Relaxed crystal structures

CaNi3O6 (Cmmm), relaxed in r2SCAN:
{"group": "Cmmm", "cell": {"a": 6.793, "b": 9.688, "c": 2.957}, "sites": [["Ni", "2a", 0, 0, 0], ["Ni", "4f", 0.25, 0.25, 0.5], ["Ca", "2b", 0.5, 0, 0], ["O", "8p", 0.1963, 0.1288, 0], ["O", "4j", 0, 0.3239, 0.5]]}

MgGe3O6 (P312), relaxed in r2SCAN:
{"group": "P312", "cell": {"a": 4.951, "c": 5.808}, "sites": [["Ge", "2g", 0, 0, 0.2079], ["Ge", "1f", "2/3", "1/3", 0.5], ["Mg", "1d", "1/3", "2/3", 0.5], ["O", "6l", 0.3487, 0.0214, 0.3139]]}

Cr3MoO6 (R3), relaxed in r2SCAN:
{"group": "R3", "cell": {"a": 5.006, "c": 13.953}, "sites": [["Mo", "3a", 0, 0, 0.346], ["Cr", "3a", 0, 0, 0.1561], ["Cr", "3a", 0, 0, 0.6538], ["Cr", "3a", 0, 0, 0.8457], ["O", "9b", 0.3161, -0.0059, 0.2471], ["O", "9b", 0.6879, -0.0176, 0.7515]]}

SmB3O6 (Pca21), relaxed in r2SCAN:
{"group": "Pca2_1", "cell": {"a": 18.288, "b": 4.416, "c": 4.258}, "sites": [["Sm", "4a", 0.1614, 0.6936, 0.45], ["B", "4a", 0.074, 0.1738, -0.0892], ["B", "4a", 0.9983, 0.6767, 0.8853], ["B", "4a", 0.2128, 0.1461, 0.9414], ["O", "4a", 0.1451, 0.2682, 0.8002], ["O", "4a", 0.0616, 0.8587, 0.8303], ["O", "4a", 0.0692, 0.2307, 0.2473], ["O", "4a", 0.9844, 0.6321, 0.243], ["O", "4a", 0.2228, 0.2556, 0.2627], ["O", "4a", 0.2095, 0.8203, 0.9405]]}

SmRh3O6 (C2/m), relaxed in r2SCAN:
{"group": "C2/m", "cell": {"a": 5.351, "b": 9.244, "c": 5.465, "beta": 108.84}, "sites": [["Sm", "2b", 0, 0.5, 0], ["Rh", "2c", 0, 0, 0.5], ["Rh", "4h", 0, 0.3323, 0.5], ["O", "4i", 0.2693, 0, 0.3032], ["O", "8j", 0.2666, 0.3341, 0.3009]]}

MgNi3O6 (C2/m), relaxed in r2SCAN:
{"group": "C2/m", "cell": {"a": 4.937, "b": 8.431, "c": 5.163, "beta": 109.58}, "sites": [["Mg", "2b", 0, 0.5, 0], ["Ni", "2c", 0, 0, 0.5], ["Ni", "4h", 0, 0.3337, 0.5], ["O", "4i", 0.2866, 0, 0.2808], ["O", "8j", 0.2531, 0.3403, 0.3017]]}

CaMo3O6 (Cm), relaxed in r2SCAN:
{"group": "Cm", "cell": {"a": 5.066, "b": 8.63, "c": 6.136, "beta": 107.76}, "sites": [["Ca", "2a", 0.5, 0, 0], ["Mo", "2a", 0.0217, 0, 0.4941], ["Mo", "4b", 0.4538, 0.1446, 0.494], ["O", "2a", 0.215, 0, 0.2413], ["O", "4b", 0.2342, 0.3352, 0.3097], ["O", "2a", 0.7342, 0, 0.7075], ["O", "4b", 0.7202, 0.3264, 0.7092]]}

CaPd3O6 (Cmmm), relaxed in HSE06:
{"group": "Cmmm", "cell": {"a": 7.176, "b": 10.138, "c": 3.139}, "sites": [["Pd", "2a", 0, 0, 0], ["Pd", "4f", 0.25, 0.25, 0.5], ["Ca", "2b", 0.5, 0, 0], ["O", "8p", 0.2045, 0.1305, 0], ["O", "4j", 0, 0.3331, 0.5]]}
